Relaxed structures from a DFT study of the aqueous cleavage of the Ge-H bond of Ge(GeH3)2(OH)-H (a cluster model of germanium) by HF; 3 further explicit waters

They can include metastable forms and fragments. Learned potentials proposed many of the starting structures.

The reactants' complex (1 F, 3 Ge, 15 H and 4 O atoms, singlet), relaxed in B3LYP-D4 in a continuum of water:
23
pbc="F F F"
O -1.415 0.568 -0.762
Ge -1.664 -0.016 0.999
Ge 0.451 0.298 2.181
Ge -2.383 -2.339 0.795
H -2.773 0.943 1.476
F -0.517 2.728 -1.112
O 0.149 -1.22 -1.966
O 2.605 -0.185 -1.447
O 2.113 2.365 -0.574
H -0.841 -0.085 -1.261
H 0.86 1.784 2.197
H 1.553 -0.522 1.489
H 0.296 -0.194 3.634
H -2.655 -2.919 2.196
H -1.26 -3.153 0.122
H -3.661 -2.441 -0.058
H -0.933 1.75 -0.948
H 1.068 -0.89 -1.787
H 0.056 -2.024 -1.432
H 3.159 -0.104 -2.239
H 2.453 0.745 -1.14
H 2.178 2.367 0.394
H 1.163 2.546 -0.757

The products' complex (1 F, 3 Ge, 15 H and 4 O atoms, singlet), relaxed in B3LYP-D4 in a continuum of water:
23
pbc="F F F"
O -1.173 -1.102 0.685
Ge -0.195 0.138 1.576
Ge -1.632 2.107 1.811
Ge 2.133 0.129 0.806
H -0.191 2.756 -1.367
F -0.114 -0.599 3.242
O 0.479 -3.017 -0.35
O 0.664 -1.472 -2.622
O -1.663 -0.18 -1.883
H -0.599 -1.853 0.377
H -2.567 2.178 0.592
H -0.753 3.366 1.879
H -2.452 1.963 3.105
H 2.735 -1.262 1.072
H 2.162 0.44 -0.699
H 2.917 1.202 1.581
H -1.588 -0.464 -0.94
H 1.318 -2.963 0.133
H 0.638 -2.518 -1.19
H 1.39 -0.844 -2.481
H -0.155 -0.951 -2.432
H -1.515 0.778 -1.859
H 0.159 2.167 -1.036
